Relaxed structures: P4/mbm Nb3Si2(100) on Fm-3m Cu(110)

3 cells of Nb3Si2(100) on 8 of Cu(110), with [001] along [001]; the film is strained by +2.1% and +0.2% in the plane and −0.6% along its normal. The learned potential PET-MAD placed the film on the substrate, for up to three pairs of terminations. DFT then relaxed up to 6 Å on each side of the interface, with the rest of the substrate held and the rest of the film rigid, and the same atoms of each slab alone.

The interface (80 Cu, 36 Nb and 24 Si atoms), relaxed in r2SCAN+rVV10:
140
Lattice="0 3.5694 0 -20.1915 0 0 0 0 38.4" pbc="T T F"
Cu -18.926 1.783 6.798
Cu -16.402 1.783 6.798
Cu -13.878 1.783 6.798
Cu -11.354 1.783 6.798
Cu -8.83 1.783 6.798
Cu -6.306 1.783 6.798
Cu -3.782 1.783 6.798
Cu -1.258 1.783 6.798
Cu -20.188 3.568 7.933
Cu -17.663 3.568 7.933
Cu -15.14 3.568 7.933
Cu -12.616 3.568 7.933
Cu -10.092 3.568 7.933
Cu -7.568 3.568 7.933
Cu -5.044 3.568 7.933
Cu -2.52 3.568 7.933
Cu -18.925 1.785 9.23
Cu -16.401 1.785 9.23
Cu -13.877 1.785 9.23
Cu -11.353 1.785 9.23
Cu -8.829 1.785 9.23
Cu -6.305 1.785 9.23
Cu -3.781 1.785 9.23
Cu -1.257 1.785 9.23
Cu -17.666 0 10.466
Cu -15.142 0 10.466
Cu -12.618 0 10.466
Cu -10.094 0 10.466
Cu -7.57 0 10.466
Cu -5.047 0 10.466
Cu -2.523 0 10.466
Cu 0.001 0 10.466
Cu -18.93 1.785 11.704
Cu -16.406 1.785 11.704
Cu -13.882 1.785 11.704
Cu -11.358 1.785 11.704
Cu -8.834 1.785 11.704
Cu -6.31 1.785 11.704
Cu -3.786 1.785 11.704
Cu -1.262 1.785 11.704
Cu -20.187 0 12.944
Cu -7.58 0 12.917
Cu -17.664 0 12.976
Cu -15.143 0 12.976
Cu -12.611 0 12.977
Cu -10.113 0 13
Cu -5.04 0 12.956
Cu -2.527 0 12.982
Cu -18.921 1.785 14.214
Cu -16.408 1.785 14.235
Cu -13.877 1.785 14.198
Cu -8.87 1.785 14.2
Cu -6.296 1.785 14.161
Cu -3.775 1.785 14.247
Cu -1.279 1.785 14.188
Cu -11.35 1.785 14.298
Cu -7.586 0 15.322
Cu -0.008 0 15.394
Cu -17.678 0.001 15.505
Cu -15.166 0 15.485
Cu -12.59 0 15.487
Cu -5.01 0.001 15.457
Cu -2.539 0.001 15.533
Cu -10.106 0.001 15.591
Cu -6.233 1.785 16.604
Cu -18.93 1.785 16.734
Cu -13.909 1.785 16.658
Cu -8.829 1.785 16.734
Cu -1.288 1.785 16.671
Cu -16.462 1.785 16.773
Cu -3.745 1.785 16.84
Cu -11.3 1.785 16.962
Cu -7.402 0.001 17.655
Cu -20.169 0.001 17.795
Cu -12.683 0.001 17.905
Cu -15.365 0.001 18
Cu -5.043 0 17.982
Cu -17.751 0.001 18.102
Cu -9.917 0.001 18.348
Cu -2.618 0.001 18.256
Nb -14.093 1.786 19.278
Nb -7.804 1.786 19.305
Nb -0.935 1.786 19.299
Si -16.941 1.786 19.64
Si -3.647 1.786 19.666
Si -10.38 1.786 19.834
Nb -18.984 0.002 20.479
Nb -5.579 0.002 20.521
Nb -12.22 0.002 20.604
Nb -15.572 0.002 21.235
Nb -8.931 0.002 21.317
Nb -2.189 0.002 21.26
Si -6.933 1.786 21.723
Si -0.167 1.786 21.717
Si -13.624 1.786 21.774
Nb -17.834 1.787 22.395
Nb -4.399 1.787 22.414
Nb -11.108 1.787 22.506
Si -15.399 1.788 23.316
Si -1.924 1.788 23.317
Si -8.643 1.788 23.351
Nb -20.113 0 23.679
Nb -13.403 0 23.718
Nb -6.655 0 23.686
Nb -16.726 0.006 24.679
Nb -9.995 0.006 24.679
Nb -3.265 0.006 24.679
Si -18.727 1.779 24.976
Si -11.996 1.779 24.976
Si -5.266 1.779 24.976
Nb -14.511 1.793 25.829
Nb -7.781 1.793 25.829
Nb -1.05 1.793 25.829
Si -17.027 1.805 26.681
Si -10.296 1.805 26.681
Si -3.566 1.805 26.681
Nb -19.047 0.007 26.96
Nb -12.316 0.007 26.96
Nb -5.586 0.007 26.96
Nb -15.652 0.016 27.971
Nb -8.921 0.016 27.971
Nb -2.191 0.016 27.971
Si -13.678 1.794 28.337
Si -6.947 1.794 28.337
Si -0.217 1.794 28.337
Nb -17.879 1.794 29.14
Nb -11.149 1.794 29.14
Nb -4.418 1.794 29.14
Si -15.346 1.796 30.1
Si -8.615 1.796 30.1
Si -1.885 1.796 30.1
Nb -20.07 0.012 30.261
Nb -13.34 0.012 30.261
Nb -6.609 0.012 30.261
Nb -16.942 0.009 31.128
Nb -10.211 0.009 31.128
Nb -3.481 0.009 31.128
Si -18.749 1.796 31.676
Si -12.019 1.796 31.676
Si -5.288 1.796 31.676

The strained slab of P4/mbm Nb3Si2(100) alone (36 Nb and 24 Si atoms), relaxed in r2SCAN+rVV10:
60
Lattice="0 3.5694 0 -20.1915 0 0 0 0 25.6" pbc="T T F"
Nb -14.443 1.79 6.602
Nb -7.713 1.79 6.602
Nb -0.982 1.79 6.602
Si -17.013 1.792 7.076
Si -10.283 1.792 7.076
Si -3.552 1.792 7.076
Nb -18.947 0.007 7.771
Nb -12.217 0.007 7.771
Nb -5.486 0.007 7.771
Nb -15.556 0.007 8.504
Nb -8.825 0.007 8.504
Nb -2.095 0.007 8.504
Si -13.593 1.791 8.975
Si -6.862 1.791 8.975
Si -0.132 1.791 8.975
Nb -17.835 1.793 9.721
Nb -11.105 1.793 9.721
Nb -4.374 1.793 9.721
Si -15.361 1.793 10.591
Si -8.631 1.793 10.591
Si -1.9 1.793 10.591
Nb -20.103 0.005 10.947
Nb -13.373 0.005 10.947
Nb -6.642 0.005 10.947
Nb -16.715 0.011 11.943
Nb -9.985 0.011 11.943
Nb -3.254 0.011 11.943
Si -18.716 1.784 12.24
Si -11.986 1.784 12.24
Si -5.255 1.784 12.24
Nb -14.501 1.798 13.092
Nb -7.771 1.798 13.092
Nb -1.04 1.798 13.092
Si -17.016 1.81 13.945
Si -10.286 1.81 13.945
Si -3.555 1.81 13.945
Nb -19.036 0.012 14.223
Nb -12.306 0.012 14.223
Nb -5.575 0.012 14.223
Nb -15.641 0.021 15.234
Nb -8.911 0.021 15.234
Nb -2.18 0.021 15.234
Si -13.667 1.799 15.6
Si -6.937 1.799 15.6
Si -0.206 1.799 15.6
Nb -17.869 1.799 16.403
Nb -11.138 1.799 16.403
Nb -4.408 1.799 16.403
Si -15.335 1.8 17.364
Si -8.605 1.8 17.364
Si -1.874 1.8 17.364
Nb -20.06 0.016 17.525
Nb -13.329 0.016 17.525
Nb -6.599 0.016 17.525
Nb -16.932 0.014 18.392
Nb -10.201 0.014 18.392
Nb -3.471 0.014 18.392
Si -18.739 1.8 18.939
Si -12.008 1.8 18.939
Si -5.278 1.8 18.939

The interface (80 Cu, 36 Nb and 24 Si atoms), relaxed in r2SCAN+rVV10:
140
Lattice="0 3.5694 0 -20.1915 0 0 0 0 38.4" pbc="T T F"
Cu -18.926 1.783 6.832
Cu -16.402 1.783 6.832
Cu -13.878 1.783 6.832
Cu -11.354 1.783 6.832
Cu -8.83 1.783 6.832
Cu -6.306 1.783 6.832
Cu -3.782 1.783 6.832
Cu -1.258 1.783 6.832
Cu -20.188 3.568 7.967
Cu -17.663 3.568 7.967
Cu -15.14 3.568 7.967
Cu -12.616 3.568 7.967
Cu -10.092 3.568 7.967
Cu -7.568 3.568 7.967
Cu -5.044 3.568 7.967
Cu -2.52 3.568 7.967
Cu -18.925 1.785 9.264
Cu -16.401 1.785 9.264
Cu -13.877 1.785 9.264
Cu -11.353 1.785 9.264
Cu -8.829 1.785 9.264
Cu -6.305 1.785 9.264
Cu -3.781 1.785 9.264
Cu -1.257 1.785 9.264
Cu -17.666 0 10.499
Cu -15.142 0 10.499
Cu -12.618 0 10.499
Cu -10.094 0 10.499
Cu -7.57 0 10.499
Cu -5.047 0 10.499
Cu -2.523 0 10.499
Cu 0.001 0 10.499
Cu -18.93 1.785 11.738
Cu -16.406 1.785 11.738
Cu -13.882 1.785 11.738
Cu -11.358 1.785 11.738
Cu -8.834 1.785 11.738
Cu -6.31 1.785 11.738
Cu -3.786 1.785 11.738
Cu -1.262 1.785 11.738
Cu -17.662 0 13.008
Cu -15.147 0 13.024
Cu -12.63 0 12.989
Cu -10.1 0 13
Cu -7.58 0 13.002
Cu -5.052 0 12.98
Cu -2.522 0 12.991
Cu 0 0 12.991
Cu -18.934 1.785 14.241
Cu -11.363 1.785 14.236
Cu -6.322 1.785 14.231
Cu -3.786 1.785 14.228
Cu -1.269 1.785 14.246
Cu -16.398 1.785 14.296
Cu -13.9 1.785 14.271
Cu -8.837 1.785 14.269
Cu -5.057 0.001 15.446
Cu -17.674 0.001 15.503
Cu -12.63 0.001 15.463
Cu -10.084 0.001 15.501
Cu -7.57 0.001 15.522
Cu -2.544 0.001 15.492
Cu -0.025 0.001 15.487
Cu -15.151 0.001 15.585
Cu -18.999 1.786 16.747
Cu -11.281 1.786 16.748
Cu -6.306 1.786 16.736
Cu -3.813 1.786 16.741
Cu -13.89 1.786 16.827
Cu -8.783 1.786 16.811
Cu -1.35 1.786 16.762
Cu -16.445 1.786 16.882
Cu -12.478 0.002 17.842
Cu -17.841 0.002 17.946
Cu -5.051 0.002 17.879
Cu -0.198 0.001 17.931
Cu -9.934 0.002 17.993
Cu -7.531 0.001 18.046
Cu -2.6 0.002 18.028
Cu -15.218 0.002 18.15
Nb -10.831 1.788 19.719
Nb -3.913 1.788 19.694
Nb -17.276 1.788 19.811
Si -19.373 0.004 19.908
Si -6.097 0.004 19.904
Si -12.907 0.004 19.99
Nb -8.643 0.003 20.581
Nb -1.76 0.003 20.587
Nb -15.304 0.003 20.785
Si -17.765 0.003 21.649
Si -11.082 0.003 21.59
Si -4.289 0.003 21.551
Nb -19.745 1.789 21.94
Nb -6.298 1.789 21.928
Nb -13.057 1.789 22.01
Nb -9.726 1.787 22.931
Nb -2.981 1.787 22.935
Nb -16.437 1.787 22.985
Si -7.747 0.005 23.157
Si -1.004 0.005 23.169
Si -14.454 0.005 23.252
Nb -5.207 0.005 24.048
Nb -18.679 0.005 24.086
Nb -11.93 0.005 24.084
Si -16.155 3.567 24.928
Si -9.425 3.567 24.928
Si -2.694 3.567 24.928
Nb -14.153 1.793 25.226
Nb -7.422 1.793 25.226
Nb -0.692 1.793 25.226
Nb -17.518 1.793 26.267
Nb -10.788 1.793 26.267
Nb -4.057 1.793 26.267
Si -19.519 3.566 26.564
Si -12.789 3.566 26.564
Si -6.058 3.566 26.564
Nb -15.307 0.003 27.402
Nb -8.576 0.003 27.402
Nb -1.846 0.003 27.402
Si -17.835 0.003 28.272
Si -11.105 0.003 28.272
Si -4.374 0.003 28.272
Nb -19.821 1.785 28.53
Nb -13.09 1.785 28.53
Nb -6.36 1.785 28.53
Nb -16.415 1.786 29.541
Nb -9.684 1.786 29.541
Nb -2.954 1.786 29.541
Si -14.427 0.001 29.858
Si -7.696 0.001 29.858
Si -0.966 0.001 29.858
Nb -18.644 3.566 30.763
Nb -11.913 3.566 30.763
Nb -5.183 3.566 30.763
Si -16.07 0.004 31.61
Si -9.339 0.004 31.61
Si -2.609 0.004 31.61
Nb -14.03 1.784 31.64
Nb -7.299 1.784 31.64
Nb -0.569 1.784 31.64

The strained slab of P4/mbm Nb3Si2(100) alone (36 Nb and 24 Si atoms), relaxed in r2SCAN+rVV10:
60
Lattice="0 3.5694 0 -20.1915 0 0 0 0 25.6" pbc="T T F"
Si -19.454 0.009 6.89
Si -12.724 0.009 6.89
Si -5.993 0.009 6.89
Nb -17.355 1.794 6.893
Nb -10.624 1.794 6.893
Nb -3.894 1.794 6.893
Nb -15.268 0.009 7.748
Nb -8.537 0.009 7.748
Nb -1.807 0.009 7.748
Si -17.779 0.009 8.646
Si -11.049 0.009 8.646
Si -4.318 0.009 8.646
Nb -19.749 1.794 9.015
Nb -13.018 1.794 9.015
Nb -6.288 1.794 9.015
Nb -16.437 1.793 9.996
Nb -9.707 1.793 9.996
Nb -2.976 1.793 9.996
Si -14.453 0.01 10.254
Si -7.723 0.01 10.254
Si -0.992 0.01 10.254
Nb -18.661 0.01 11.126
Nb -11.93 0.01 11.125
Nb -5.2 0.01 11.125
Si -16.15 0.003 11.985
Si -9.42 0.003 11.985
Si -2.689 0.003 11.985
Nb -14.148 1.798 12.282
Nb -7.417 1.798 12.282
Nb -0.687 1.798 12.282
Nb -17.513 1.798 13.323
Nb -10.783 1.798 13.323
Nb -4.052 1.798 13.323
Si -19.514 0.001 13.62
Si -12.784 0.001 13.62
Si -6.053 0.001 13.62
Nb -15.302 0.008 14.458
Nb -8.571 0.008 14.458
Nb -1.841 0.008 14.458
Si -17.83 0.007 15.328
Si -11.1 0.007 15.328
Si -4.369 0.007 15.328
Nb -19.816 1.79 15.587
Nb -13.085 1.79 15.587
Nb -6.355 1.79 15.587
Nb -16.41 1.791 16.597
Nb -9.68 1.791 16.597
Nb -2.949 1.791 16.597
Si -14.421 0.006 16.914
Si -7.691 0.006 16.914
Si -0.961 0.006 16.914
Nb -18.639 0.002 17.82
Nb -11.908 0.002 17.82
Nb -5.178 0.002 17.82
Si -16.065 0.008 18.666
Si -9.335 0.008 18.666
Si -2.604 0.008 18.666
Nb -14.025 1.789 18.697
Nb -7.294 1.789 18.697
Nb -0.564 1.789 18.697

The interface (80 Cu, 36 Nb and 24 Si atoms), relaxed in r2SCAN+rVV10:
140
Lattice="0 3.5694 0 -20.1915 0 0 0 0 38.4" pbc="T T F"
Cu -18.926 1.783 6.818
Cu -16.402 1.783 6.818
Cu -13.878 1.783 6.818
Cu -11.354 1.783 6.818
Cu -8.83 1.783 6.818
Cu -6.306 1.783 6.818
Cu -3.782 1.783 6.818
Cu -1.258 1.783 6.818
Cu -20.188 3.568 7.954
Cu -17.663 3.568 7.954
Cu -15.14 3.568 7.954
Cu -12.616 3.568 7.954
Cu -10.092 3.568 7.954
Cu -7.568 3.568 7.954
Cu -5.044 3.568 7.954
Cu -2.52 3.568 7.954
Cu -18.925 1.785 9.251
Cu -16.401 1.785 9.251
Cu -13.877 1.785 9.251
Cu -11.353 1.785 9.251
Cu -8.829 1.785 9.251
Cu -6.305 1.785 9.251
Cu -3.781 1.785 9.251
Cu -1.257 1.785 9.251
Cu -17.666 0 10.486
Cu -15.142 0 10.486
Cu -12.618 0 10.486
Cu -10.094 0 10.486
Cu -7.57 0 10.486
Cu -5.047 0 10.486
Cu -2.523 0 10.486
Cu 0.001 0 10.486
Cu -18.93 1.785 11.724
Cu -16.406 1.785 11.724
Cu -13.882 1.785 11.724
Cu -11.358 1.785 11.724
Cu -8.834 1.785 11.724
Cu -6.31 1.785 11.724
Cu -3.786 1.785 11.724
Cu -1.262 1.785 11.724
Cu -7.59 0 12.922
Cu -20.183 0 12.959
Cu -17.66 0 12.988
Cu -15.115 0 12.969
Cu -10.143 0 13.004
Cu -5.045 0 12.989
Cu -2.526 0 12.964
Cu -12.626 0 13.091
Cu -18.918 1.785 14.227
Cu -16.397 1.785 14.21
Cu -8.884 1.785 14.179
Cu -6.302 1.785 14.182
Cu -3.791 1.785 14.249
Cu -1.259 1.785 14.195
Cu -13.847 1.785 14.361
Cu -11.415 1.785 14.394
Cu -7.554 0.001 15.311
Cu -20.186 0.001 15.416
Cu -15.13 0.001 15.398
Cu -2.521 0.001 15.423
Cu -17.683 0.001 15.516
Cu -10.145 0.001 15.516
Cu -5 0.001 15.517
Cu -12.688 0.002 15.894
Cu -8.697 1.786 16.61
Cu -6.123 1.785 16.646
Cu -16.515 1.787 16.67
Cu -1.257 1.786 16.691
Cu -18.902 1.786 16.773
Cu -3.792 1.786 16.854
Cu -11.254 1.787 17.068
Cu -7.2 0 17.611
Cu -15.484 0.002 17.681
Cu -20.125 0.001 17.797
Cu -2.535 0.002 17.809
Cu -13.671 1.788 17.824
Cu -9.675 0.002 17.891
Cu -17.824 0.003 18.302
Cu -4.947 0.003 18.506
Cu -11.977 0.003 18.779
Si -14.25 0.004 19.452
Si -7.989 0.004 19.593
Si -1.167 0.004 19.584
Nb -16.236 1.788 19.762
Nb -3.042 1.788 19.823
Nb -9.848 1.788 19.86
Nb -19.846 1.789 20.727
Si -17.85 0.004 20.837
Nb -6.483 1.789 20.786
Nb -13.098 1.789 20.899
Si -4.498 0.004 20.972
Si -11.178 0.004 21.102
Nb -15.359 0.004 21.88
Nb -8.695 0.005 21.991
Nb -1.954 0.005 21.958
Si -19.569 0.005 22.678
Si -6.161 0.005 22.73
Si -12.88 0.005 22.799
Nb -17.591 1.789 23.01
Nb -10.889 1.788 23.15
Nb -4.178 1.789 23.088
Nb -14.255 1.791 24.114
Nb -7.513 1.791 24.115
Nb -0.758 1.791 24.083
Si -16.258 0.004 24.374
Si -9.517 0.003 24.435
Si -2.79 0.003 24.404
Nb -18.757 0 25.253
Nb -12.027 0 25.253
Nb -5.296 0 25.253
Si -14.542 0.013 26.105
Si -7.812 0.013 26.105
Si -1.081 0.013 26.105
Nb -16.546 1.786 26.401
Nb -9.815 1.786 26.401
Nb -3.085 1.786 26.401
Nb -19.882 1.792 27.39
Nb -13.152 1.792 27.39
Nb -6.421 1.792 27.39
Si -17.894 0.004 27.739
Si -11.163 0.004 27.739
Si -4.433 0.004 27.739
Nb -15.415 0.005 28.603
Nb -8.685 0.005 28.603
Nb -1.954 0.005 28.603
Si -19.647 0.008 29.344
Si -12.916 0.008 29.344
Si -6.186 0.008 29.344
Nb -17.647 1.791 29.819
Nb -10.917 1.791 29.819
Nb -4.186 1.791 29.819
Nb -14.275 1.792 30.588
Nb -7.544 1.792 30.588
Nb -0.814 1.792 30.588
Si -16.196 0.004 31.238
Si -9.465 0.004 31.238
Si -2.735 0.004 31.238
Nb -18.79 0.001 31.681
Nb -12.06 0.001 31.681
Nb -5.329 0.001 31.681

The strained slab of P4/mbm Nb3Si2(100) alone (36 Nb and 24 Si atoms), relaxed in r2SCAN+rVV10:
60
Lattice="0 3.5694 0 -20.1915 0 0 0 0 25.6" pbc="T T F"
Si -14.542 0.008 6.637
Si -7.811 0.008 6.637
Si -1.081 0.008 6.637
Nb -16.327 1.793 7.201
Nb -9.596 1.793 7.201
Nb -2.865 1.793 7.202
Nb -19.924 1.793 8.074
Nb -13.194 1.793 8.074
Nb -6.463 1.793 8.074
Si -17.943 0.008 8.157
Si -11.213 0.008 8.157
Si -4.482 0.008 8.157
Nb -15.394 0.008 9.184
Nb -8.663 0.008 9.184
Nb -1.933 0.008 9.184
Si -19.584 0.009 9.976
Si -12.854 0.009 9.976
Si -6.123 0.009 9.976
Nb -17.624 1.793 10.35
Nb -10.893 1.793 10.35
Nb -4.163 1.793 10.35
Nb -14.221 1.795 11.359
Nb -7.491 1.795 11.359
Nb -0.76 1.795 11.359
Si -16.245 0.008 11.653
Si -9.515 0.008 11.653
Si -2.784 0.008 11.653
Nb -18.752 0.005 12.502
Nb -12.021 0.005 12.502
Nb -5.291 0.005 12.502
Si -14.537 0.018 13.355
Si -7.806 0.018 13.355
Si -1.075 0.018 13.355
Nb -16.54 1.791 13.651
Nb -9.809 1.791 13.651
Nb -3.079 1.791 13.651
Nb -19.877 1.797 14.64
Nb -13.146 1.797 14.64
Nb -6.416 1.797 14.64
Si -17.888 0.009 14.989
Si -11.158 0.009 14.989
Si -4.427 0.009 14.989
Nb -15.41 0.01 15.852
Nb -8.679 0.01 15.852
Nb -1.949 0.01 15.852
Si -19.641 0.012 16.594
Si -12.911 0.012 16.594
Si -6.18 0.012 16.594
Nb -17.642 1.796 17.069
Nb -10.911 1.796 17.069
Nb -4.181 1.796 17.069
Nb -14.269 1.796 17.838
Nb -7.539 1.796 17.838
Nb -0.808 1.796 17.838
Si -16.19 0.009 18.488
Si -9.46 0.009 18.488
Si -2.729 0.009 18.488
Nb -18.785 0.006 18.931
Nb -12.054 0.006 18.931
Nb -5.324 0.006 18.931
